Relaxed structures from a DFT study of the Si vacancy at the Si core of the Frank partial of vacancy type in SiC (P63mc)

They can include metastable forms and reference structures, such as a clean host or a free molecule. Learned potentials proposed many of the starting structures, and made any amorphous part.

The defect in the dipole's cell (C360Si359), relaxed in r2SCAN:
719
Lattice="15.9459 -19.0004 0.0069 16.0182 19.0004 0.1043 0 0 12.3107" pbc="T T T"
C 14.195 -6.487 0.04
Si 24.798 -8.041 0.072
C 19.476 -6.554 0.055
C 24.8 -6.168 0.079
Si 15.98 -5.932 0.051
Si 21.23 -5.876 0.064
Si 26.517 -5.258 0.078
C 16.029 -4.061 0.071
C 21.239 -4.016 0.073
C 10.711 -3.704 0.054
Si 17.792 -3.441 0.068
Si 12.55 -3.335 0.078
Si 22.972 -3.346 0.112
C 26.484 -3.318 0.084
Si 28.181 -2.373 0.106
C 17.869 -1.566 0.073
C 12.693 -1.509 0.144
Si 16.13 -0.936 0.096
Si 21.31 -0.933 0.083
C 16.128 0.929 0.097
Si 14.392 1.549 0.146
C 8.989 2.863 0.109
C 14.295 3.409 0.121
Si 10.734 3.743 0.133
Si 16.033 4.055 0.097
C 10.688 5.602 0.101
Si 7.115 5.744 0.062
C 16.011 5.927 0.089
Si 23.07 6.341 0.105
Si 12.457 6.372 0.098
Si 17.771 6.569 0.08
C 7.125 7.652 0.064
C 12.467 8.25 0.087
Si 10.659 8.679 0.084
Si 15.992 9.073 0.08
C 10.662 10.561 0.075
Si 14.178 11.543 0.078
C 23.074 -1.486 0.173
Si 10.982 -0.869 0.205
C 24.661 3.133 0.18
C 28.182 -0.428 0.303
C 11.047 0.919 0.26
Si 9.226 1.023 0.38
Si 24.278 1.362 0.49
Si 6.357 0.231 1.225
C 8.001 -3.316 1.407
Si 4.462 -2.306 1.433
C 4.497 -0.358 1.362
C 16.771 -16.759 1.494
C 18.611 -14.204 1.528
C 13.221 -14.046 1.525
Si 15.02 -13.496 1.529
Si 20.401 -13.521 1.549
C 15.036 -11.575 1.549
C 9.726 -11.085 1.536
Si 13.281 -10.824 1.544
C 7.944 -8.38 1.513
Si 11.514 -8.142 1.544
C 6.167 -5.672 1.485
Si 7.972 -5.221 1.468
C 2.634 -2.905 1.47
Si 0.794 0.317 1.471
Si 22.101 1.545 1.491
C 6.349 2.284 1.48
Si 2.656 2.874 1.482
C 20.398 -11.591 1.574
Si 18.603 -11.002 1.562
C 18.596 -9.101 1.577
C 13.264 -8.93 1.556
C 23.925 -8.749 1.608
Si 16.827 -8.462 1.571
Si 22.117 -8.311 1.595
C 16.841 -6.572 1.588
C 22.117 -6.443 1.603
C 11.52 -6.261 1.554
Si 18.606 -5.943 1.595
Si 13.339 -5.83 1.58
Si 23.867 -5.723 1.623
C 18.639 -4.07 1.608
C 13.398 -3.981 1.613
C 23.844 -3.907 1.639
Si 15.182 -3.418 1.614
Si 20.386 -3.415 1.612
Si 9.82 -3.009 1.596
Si 25.491 -2.979 1.63
C 29.126 -2.973 1.641
C 15.278 -1.553 1.64
C 20.459 -1.555 1.617
Si 18.711 -0.939 1.617
C 30.908 -0.319 1.619
C 18.677 0.927 1.589
Si 16.947 1.562 1.632
C 27.344 2.514 1.618
Si 29.168 3.013 1.615
Si 8.038 3.305 1.624
C 16.892 3.438 1.636
C 22.062 3.391 1.617
Si 18.637 4.057 1.617
C 8.028 5.216 1.612
C 13.372 5.838 1.638
C 18.64 5.932 1.619
Si 25.746 6.019 1.639
Si 9.776 6.094 1.634
Si 15.125 6.533 1.628
Si 20.412 6.512 1.618
C 9.796 7.978 1.623
Si 7.981 8.371 1.605
C 15.123 8.419 1.621
C 20.417 8.393 1.617
Si 23.991 8.732 1.631
Si 13.328 8.937 1.624
Si 18.655 9.076 1.615
C 13.319 10.836 1.618
C 18.643 10.974 1.609
Si 11.51 11.297 1.613
Si 22.203 11.419 1.608
Si 16.86 11.627 1.612
C 11.495 13.215 1.612
C 16.846 13.548 1.607
Si 13.227 14.068 1.622
Si 18.643 14.171 1.594
Si 14.981 16.741 1.608
Si 24.198 -1.122 1.682
Si 13.551 -0.915 1.679
Si 27.161 0.528 1.651
C 13.572 0.927 1.701
C 11.68 3.32 1.681
Si 23.851 3.833 1.691
Si 13.41 3.988 1.66
C 23.92 5.671 1.662
C 9.953 -1.177 1.775
C 25.23 0.448 1.804
Si 11.832 1.506 1.772
C 8.768 -0.069 2.03
C 7.288 -0.561 2.605
Si 7.185 -2.509 2.902
Si 3.57 0.304 2.937
Si 15.867 -16.103 3.042
C 8.834 -5.945 3.025
Si 5.316 -4.946 3.017
C 5.351 -3.002 2.979
C 1.727 -0.329 2.991
C 21.243 0.913 3.035
C 3.583 2.235 3.011
Si 5.402 2.907 3.029
C 14.033 -16.697 3.05
C 15.907 -14.177 3.064
Si 17.707 -13.56 3.071
Si 12.376 -13.301 3.068
C 17.714 -11.641 3.096
C 12.379 -11.384 3.081
Si 15.938 -10.973 3.091
Si 21.262 -10.889 3.121
Si 10.635 -10.562 3.074
C 15.933 -9.077 3.105
C 21.251 -9 3.129
C 10.601 -8.671 3.078
Si 14.177 -8.366 3.099
Si 19.471 -8.439 3.12
Si 8.848 -7.843 3.05
C 19.48 -6.55 3.133
C 14.195 -6.488 3.117
Si 15.98 -5.932 3.128
Si 21.235 -5.871 3.141
Si 10.662 -5.567 3.092
C 21.251 -4.004 3.15
C 10.711 -3.704 3.131
Si 17.791 -3.441 3.148
Si 21.348 -0.919 3.135
Si 19.516 1.553 3.116
C 5.38 4.869 3.08
Si 7.115 5.744 3.139
C 7.125 7.651 3.141
C 21.304 10.85 3.148
Si 19.539 11.586 3.146
C 19.533 13.505 3.133
Si 15.935 14.178 3.146
C 15.913 16.107 3.141
Si 17.735 16.746 3.115
Si 24.799 -8.047 3.153
C 24.802 -6.177 3.161
Si 26.523 -5.272 3.161
C 16.029 -4.061 3.15
Si 12.55 -3.334 3.155
Si 22.99 -3.322 3.176
C 26.492 -3.341 3.166
Si 28.163 -2.347 3.169
C 17.865 -1.567 3.159
C 12.693 -1.509 3.223
C 23.148 -1.42 3.213
Si 16.128 -0.936 3.179
C 28.049 -0.277 3.202
Si 29.962 0.35 3.16
C 16.122 0.93 3.184
Si 14.389 1.55 3.229
C 8.989 2.863 3.187
C 24.688 3.091 3.223
Si 26.536 3.32 3.169
C 14.293 3.409 3.201
C 19.48 3.424 3.156
Si 10.734 3.743 3.211
Si 21.23 4.009 3.152
Si 16.03 4.055 3.178
C 26.593 5.247 3.172
C 10.688 5.602 3.179
C 16.01 5.928 3.168
C 21.267 5.865 3.164
Si 23.067 6.344 3.189
Si 12.458 6.37 3.176
Si 17.769 6.57 3.16
C 12.468 8.248 3.165
C 23.073 8.215 3.172
C 17.769 8.461 3.155
Si 10.66 8.677 3.161
Si 21.319 8.961 3.158
Si 15.992 9.073 3.158
C 10.664 10.559 3.152
C 15.977 10.974 3.152
Si 14.177 11.542 3.157
C 14.155 13.478 3.157
Si 10.982 -0.869 3.283
C 11.048 0.919 3.339
Si 9.227 1.023 3.458
Si 24.465 1.271 3.469
Si 6.358 0.232 4.302
C 4.499 -0.357 4.437
Si 7.972 -5.221 4.545
C 8.001 -3.316 4.485
C 2.636 -2.905 4.545
Si 4.463 -2.306 4.51
Si 0.797 0.32 4.543
Si 22.162 1.517 4.508
C 16.782 -16.756 4.574
C 18.615 -14.203 4.606
C 13.23 -14.038 4.606
Si 15.028 -13.49 4.608
Si 20.403 -13.521 4.627
C 15.039 -11.571 4.627
C 9.728 -11.091 4.609
Si 18.605 -11 4.64
Si 13.284 -10.821 4.622
C 13.265 -8.928 4.633
Si 16.828 -8.459 4.649
C 7.946 -8.379 4.59
Si 11.515 -8.139 4.619
C 11.521 -6.259 4.631
C 6.167 -5.672 4.563
C 6.348 2.285 4.557
Si 2.663 2.875 4.561
C 20.399 -11.591 4.652
C 18.597 -9.099 4.654
C 23.924 -8.753 4.687
Si 22.118 -8.31 4.673
C 16.844 -6.569 4.665
C 22.119 -6.44 4.681
Si 18.609 -5.94 4.672
Si 13.34 -5.829 4.657
Si 23.867 -5.715 4.696
C 18.646 -4.065 4.685
C 13.398 -3.98 4.691
C 23.846 -3.892 4.711
Si 15.182 -3.418 4.692
Si 20.397 -3.407 4.686
Si 9.819 -3.009 4.673
Si 25.501 -2.977 4.707
C 29.118 -2.944 4.703
C 15.275 -1.553 4.72
C 20.491 -1.546 4.68
Si 18.729 -0.94 4.69
C 30.903 -0.312 4.685
C 18.693 0.926 4.669
Si 16.957 1.561 4.713
C 27.365 2.523 4.713
Si 29.189 3.024 4.701
Si 8.037 3.306 4.702
C 16.892 3.437 4.716
C 22.088 3.363 4.672
Si 23.876 3.8 4.749
Si 13.411 3.987 4.74
Si 18.635 4.057 4.698
C 8.027 5.216 4.69
C 23.93 5.649 4.731
C 13.372 5.838 4.717
C 18.638 5.932 4.699
Si 25.752 6.009 4.712
Si 9.776 6.094 4.712
Si 15.126 6.532 4.708
Si 20.409 6.516 4.7
C 9.797 7.978 4.701
Si 7.981 8.37 4.684
C 15.124 8.418 4.7
C 20.415 8.396 4.697
Si 23.993 8.734 4.707
Si 13.329 8.934 4.702
Si 18.654 9.077 4.694
C 13.32 10.832 4.695
C 18.643 10.974 4.687
Si 11.512 11.293 4.693
Si 22.203 11.419 4.686
Si 16.86 11.627 4.689
C 11.499 13.211 4.694
C 16.848 13.547 4.682
Si 13.225 14.077 4.693
Si 18.644 14.171 4.67
Si 14.981 16.747 4.68
Si 24.231 -1.105 4.778
Si 13.55 -0.915 4.758
Si 27.193 0.536 4.784
C 13.573 0.927 4.784
C 11.68 3.32 4.76
C 9.952 -1.177 4.853
Si 11.832 1.506 4.852
C 25.267 0.46 4.961
C 8.768 -0.069 5.108
C 7.287 -0.561 5.683
Si 7.184 -2.509 5.98
Si 3.573 0.304 6.012
C 14.047 -16.693 6.132
Si 15.876 -16.1 6.123
C 15.912 -14.174 6.143
Si 17.711 -13.558 6.149
Si 12.382 -13.291 6.147
Si 10.636 -10.554 6.146
Si 8.848 -7.841 6.127
C 8.834 -5.944 6.102
Si 5.316 -4.945 6.095
C 5.35 -3.002 6.057
C 1.735 -0.328 6.062
C 21.293 0.917 6.101
C 3.586 2.236 6.091
Si 5.403 2.907 6.107
C 17.715 -11.639 6.173
C 12.382 -11.376 6.16
Si 15.941 -10.97 6.169
Si 21.262 -10.888 6.199
C 15.934 -9.074 6.183
C 21.251 -9 6.206
C 10.602 -8.666 6.152
Si 14.178 -8.364 6.176
Si 19.472 -8.438 6.198
Si 24.8 -8.046 6.228
C 14.196 -6.486 6.194
C 19.482 -6.548 6.211
C 24.804 -6.176 6.233
Si 15.981 -5.931 6.205
Si 21.238 -5.868 6.219
Si 10.662 -5.567 6.17
Si 26.525 -5.269 6.241
C 16.031 -4.06 6.227
C 21.257 -3.999 6.227
C 10.711 -3.704 6.209
Si 17.793 -3.44 6.224
Si 12.55 -3.334 6.233
C 26.498 -3.335 6.247
C 17.87 -1.566 6.23
Si 21.366 -0.914 6.21
Si 29.991 0.351 6.24
Si 19.553 1.551 6.186
C 19.494 3.421 6.228
Si 21.248 3.992 6.216
C 5.381 4.87 6.159
C 26.6 5.261 6.248
Si 7.116 5.744 6.218
C 16.011 5.927 6.248
C 21.274 5.853 6.234
Si 17.77 6.569 6.24
C 7.126 7.652 6.22
C 12.468 8.248 6.243
C 23.073 8.213 6.244
C 17.769 8.46 6.235
Si 10.66 8.678 6.24
Si 21.319 8.96 6.235
Si 15.992 9.073 6.237
C 10.665 10.56 6.232
C 21.304 10.85 6.226
C 15.977 10.974 6.23
Si 14.178 11.541 6.23
Si 19.54 11.586 6.224
C 14.156 13.476 6.226
C 19.532 13.506 6.211
Si 15.936 14.177 6.22
C 15.917 16.106 6.21
Si 17.738 16.746 6.189
Si 22.999 -3.317 6.255
Si 28.178 -2.35 6.251
C 12.692 -1.509 6.301
C 23.171 -1.411 6.297
Si 16.132 -0.936 6.254
C 28.102 -0.274 6.281
C 16.136 0.929 6.266
Si 14.396 1.549 6.31
C 8.988 2.863 6.265
C 24.709 3.097 6.302
Si 26.555 3.337 6.252
C 14.296 3.408 6.281
Si 10.733 3.743 6.289
Si 16.034 4.054 6.258
C 10.688 5.602 6.257
Si 23.07 6.341 6.255
Si 12.457 6.371 6.254
Si 10.981 -0.869 6.361
C 11.046 0.919 6.417
Si 9.225 1.023 6.536
Si 24.515 1.282 6.591
Si 6.357 0.232 7.38
C 4.497 -0.357 7.516
C 6.167 -5.67 7.64
Si 7.972 -5.22 7.623
C 8.001 -3.316 7.563
C 2.634 -2.905 7.624
Si 4.462 -2.305 7.588
Si 0.814 0.318 7.616
Si 22.218 1.512 7.585
C 6.349 2.285 7.636
Si 2.662 2.876 7.641
C 16.783 -16.757 7.656
C 18.615 -14.202 7.685
C 13.234 -14.03 7.684
Si 15.031 -13.487 7.686
Si 20.403 -13.52 7.706
C 15.041 -11.569 7.703
C 20.399 -11.59 7.731
C 9.724 -11.068 7.679
Si 18.604 -11 7.719
Si 13.287 -10.814 7.7
C 18.596 -9.1 7.732
C 13.266 -8.924 7.71
Si 16.828 -8.46 7.728
C 7.943 -8.376 7.667
Si 22.118 -8.309 7.75
Si 11.514 -8.14 7.698
C 16.843 -6.57 7.743
C 11.52 -6.259 7.709
Si 18.609 -5.941 7.75
Si 13.34 -5.83 7.735
C 20.481 -1.544 7.745
C 30.946 -0.319 7.75
C 22.1 3.358 7.743
Si 18.643 14.171 7.748
C 23.925 -8.748 7.765
C 22.119 -6.441 7.758
Si 23.871 -5.72 7.769
C 18.645 -4.067 7.761
C 13.398 -3.981 7.768
C 23.854 -3.904 7.781
Si 15.182 -3.419 7.769
Si 20.394 -3.408 7.76
Si 9.819 -3.009 7.751
Si 25.502 -2.976 7.789
C 29.139 -2.979 7.766
C 15.277 -1.555 7.795
Si 13.551 -0.916 7.834
Si 18.729 -0.94 7.761
C 18.732 0.927 7.752
Si 16.979 1.561 7.793
C 27.377 2.549 7.794
Si 29.195 3.03 7.781
Si 8.037 3.306 7.78
C 11.68 3.32 7.837
C 16.904 3.436 7.794
Si 23.876 3.823 7.805
Si 13.411 3.988 7.817
Si 18.65 4.051 7.774
C 8.027 5.216 7.768
C 23.929 5.666 7.798
C 13.371 5.838 7.795
C 18.644 5.927 7.777
Si 25.746 6.046 7.774
Si 9.775 6.094 7.79
Si 15.125 6.533 7.785
Si 20.418 6.504 7.777
C 9.796 7.979 7.779
Si 7.981 8.372 7.762
C 15.123 8.419 7.777
C 20.419 8.388 7.775
Si 23.99 8.738 7.781
Si 13.328 8.937 7.78
Si 18.657 9.074 7.772
C 13.319 10.837 7.772
C 18.644 10.973 7.764
Si 11.51 11.298 7.773
Si 22.202 11.421 7.763
Si 16.861 11.627 7.767
C 11.497 13.218 7.777
C 16.847 13.548 7.76
Si 13.232 14.066 7.765
Si 14.994 16.739 7.752
C 9.951 -1.178 7.931
Si 24.241 -1.102 7.888
Si 27.272 0.53 7.873
C 13.571 0.926 7.859
Si 11.831 1.506 7.928
C 25.379 0.44 8.076
C 8.767 -0.069 8.186
C 7.287 -0.561 8.761
C 5.349 -3.002 9.135
Si 7.184 -2.509 9.058
C 28.278 -0.438 9.148
C 1.73 -0.329 9.147
Si 3.571 0.304 9.094
C 14.027 -16.715 9.209
Si 15.861 -16.106 9.204
C 15.905 -14.179 9.222
Si 17.706 -13.561 9.228
Si 12.383 -13.275 9.223
C 12.387 -11.365 9.236
Si 15.938 -10.974 9.249
Si 10.635 -10.557 9.227
C 10.6 -8.667 9.232
Si 8.847 -7.842 9.205
C 8.834 -5.944 9.18
Si 10.662 -5.568 9.248
Si 5.315 -4.945 9.173
C 21.391 0.912 9.213
C 3.586 2.236 9.17
Si 5.403 2.907 9.186
C 5.381 4.87 9.237
C 17.713 -11.641 9.251
Si 21.262 -10.887 9.278
C 15.933 -9.076 9.262
C 21.252 -8.997 9.285
Si 14.177 -8.364 9.256
Si 19.471 -8.44 9.276
Si 24.799 -8.039 9.31
C 19.478 -6.553 9.289
C 14.195 -6.486 9.272
C 24.802 -6.165 9.316
Si 15.981 -5.932 9.283
Si 21.232 -5.874 9.295
Si 26.521 -5.255 9.326
C 16.03 -4.061 9.304
C 21.246 -4.013 9.301
C 10.711 -3.704 9.287
Si 17.793 -3.441 9.3
Si 12.55 -3.335 9.311
Si 22.983 -3.345 9.313
C 26.494 -3.311 9.335
Si 28.206 -2.377 9.31
C 17.871 -1.567 9.304
C 23.097 -1.486 9.322
Si 16.132 -0.938 9.329
Si 21.346 -0.933 9.275
Si 30.022 0.326 9.306
C 16.132 0.927 9.333
Si 19.595 1.549 9.276
C 8.988 2.863 9.343
C 24.694 3.156 9.348
C 19.51 3.416 9.309
Si 26.554 3.458 9.306
Si 21.268 3.973 9.302
Si 16.035 4.054 9.332
C 26.591 5.338 9.297
C 10.687 5.602 9.335
Si 7.115 5.744 9.296
C 21.283 5.84 9.316
C 16.011 5.927 9.323
Si 23.074 6.34 9.333
Si 12.456 6.372 9.331
Si 17.771 6.568 9.314
C 7.125 7.652 9.297
C 23.076 8.214 9.322
C 12.467 8.25 9.321
C 17.769 8.46 9.311
Si 10.658 8.679 9.317
Si 21.321 8.96 9.312
Si 15.992 9.073 9.314
C 10.663 10.562 9.309
C 21.305 10.85 9.303
C 15.977 10.974 9.308
Si 14.178 11.543 9.311
Si 19.54 11.586 9.301
C 14.155 13.479 9.308
C 19.531 13.506 9.289
Si 15.935 14.178 9.3
C 15.915 16.106 9.293
Si 17.736 16.746 9.27
C 12.692 -1.51 9.378
Si 10.982 -0.869 9.438
Si 14.394 1.549 9.381
C 14.297 3.408 9.356
Si 10.733 3.744 9.366
C 11.045 0.919 9.494
Si 9.225 1.023 9.613
Si 25.048 1.414 9.66
Si 6.357 0.231 10.459
C 8.001 -3.316 10.64
C 4.497 -0.358 10.596
C 16.777 -16.761 10.732
C 7.944 -8.378 10.745
C 6.166 -5.671 10.718
Si 7.971 -5.221 10.701
C 2.634 -2.905 10.703
Si 4.461 -2.306 10.666
Si 0.8 0.316 10.705
C 6.349 2.284 10.713
Si 2.659 2.874 10.718
C 18.612 -14.205 10.762
C 13.208 -14.054 10.757
Si 15.011 -13.504 10.763
Si 20.402 -13.521 10.783
C 15.034 -11.578 10.782
C 20.398 -11.591 10.807
C 9.725 -11.078 10.766
Si 18.603 -11.002 10.796
Si 13.284 -10.817 10.781
C 18.595 -9.102 10.81
C 13.265 -8.925 10.791
C 23.925 -8.749 10.842
Si 16.827 -8.461 10.805
Si 22.121 -8.303 10.828
Si 11.514 -8.141 10.777
C 16.841 -6.571 10.821
C 22.125 -6.429 10.836
C 11.52 -6.26 10.787
Si 18.607 -5.942 10.827
Si 13.339 -5.83 10.813
C 18.643 -4.068 10.839
C 13.398 -3.981 10.846
Si 15.182 -3.419 10.846
Si 20.393 -3.414 10.839
Si 9.819 -3.009 10.829
C 20.48 -1.548 10.83
Si 18.725 -0.942 10.839
C 30.918 -0.323 10.85
C 18.708 0.924 10.809
Si 22.186 1.465 10.798
C 27.223 2.676 10.811
Si 29.098 2.968 10.839
C 22.113 3.322 10.846
Si 18.645 4.053 10.848
C 8.027 5.216 10.846
Si 20.416 6.508 10.849
Si 7.981 8.372 10.839
C 20.418 8.391 10.849
Si 18.656 9.075 10.848
C 18.644 10.973 10.842
Si 11.511 11.298 10.849
Si 22.202 11.42 10.841
Si 16.861 11.627 10.845
C 16.846 13.549 10.839
Si 18.642 14.171 10.827
Si 14.985 16.739 10.839
Si 23.877 -5.689 10.853
C 23.859 -3.852 10.867
C 29.127 -2.964 10.863
Si 25.497 -2.87 10.867
C 15.278 -1.554 10.871
Si 23.974 -1.066 10.916
Si 13.551 -0.915 10.911
C 13.571 0.926 10.933
Si 16.966 1.56 10.857
Si 8.037 3.306 10.857
C 11.68 3.32 10.914
C 16.9 3.436 10.867
Si 23.879 3.816 10.91
Si 13.411 3.988 10.893
C 23.927 5.659 10.882
C 13.372 5.839 10.871
C 18.643 5.929 10.851
Si 25.748 6.031 10.869
Si 9.775 6.095 10.867
Si 15.125 6.533 10.861
C 9.796 7.979 10.857
C 15.123 8.419 10.854
Si 23.991 8.735 10.862
Si 13.328 8.937 10.857
C 13.319 10.836 10.85
C 11.498 13.214 10.851
Si 13.228 14.072 10.851
C 9.952 -1.178 11.008
C 24.016 0.767 11.024
Si 11.831 1.506 11.005
C 8.767 -0.07 11.263
C 7.287 -0.561 11.838
Si 7.184 -2.509 12.135
C 5.35 -3.002 12.213
C 1.727 -0.33 12.227
Si 3.569 0.303 12.172
C 3.584 2.235 12.246
Si 15.848 -16.111 12.27
C 15.9 -14.184 12.297
Si 17.702 -13.564 12.304
Si 12.365 -13.302 12.299
C 17.711 -11.643 12.329
C 12.378 -11.382 12.313
Si 15.936 -10.976 12.324
Si 10.634 -10.56 12.309
C 15.932 -9.078 12.339
C 10.6 -8.67 12.311
Si 14.176 -8.365 12.334
Si 8.847 -7.843 12.284
C 8.834 -5.945 12.258
Si 10.662 -5.568 12.325
Si 5.315 -4.946 12.251
C 21.235 0.905 12.297
Si 5.402 2.906 12.263
C 5.38 4.869 12.314
Si 17.734 16.746 12.349
Si 21.262 -10.888 12.354
C 21.251 -8.998 12.36
Si 19.47 -8.441 12.353
Si 29.965 0.329 12.393
Si 19.516 1.55 12.352
C 30.02 2.284 12.379
Si 26.5 3.34 12.396
C 19.489 3.421 12.385
Si 21.246 3.994 12.379
C 26.579 5.271 12.414
C 21.274 5.853 12.386
C 23.074 8.213 12.402
C 17.77 8.46 12.387
Si 21.32 8.96 12.389
C 21.304 10.849 12.381
C 15.977 10.974 12.385
Si 19.539 11.586 12.379
C 14.155 13.479 12.389
C 19.532 13.505 12.367
Si 15.934 14.178 12.38
C 15.913 16.106 12.375
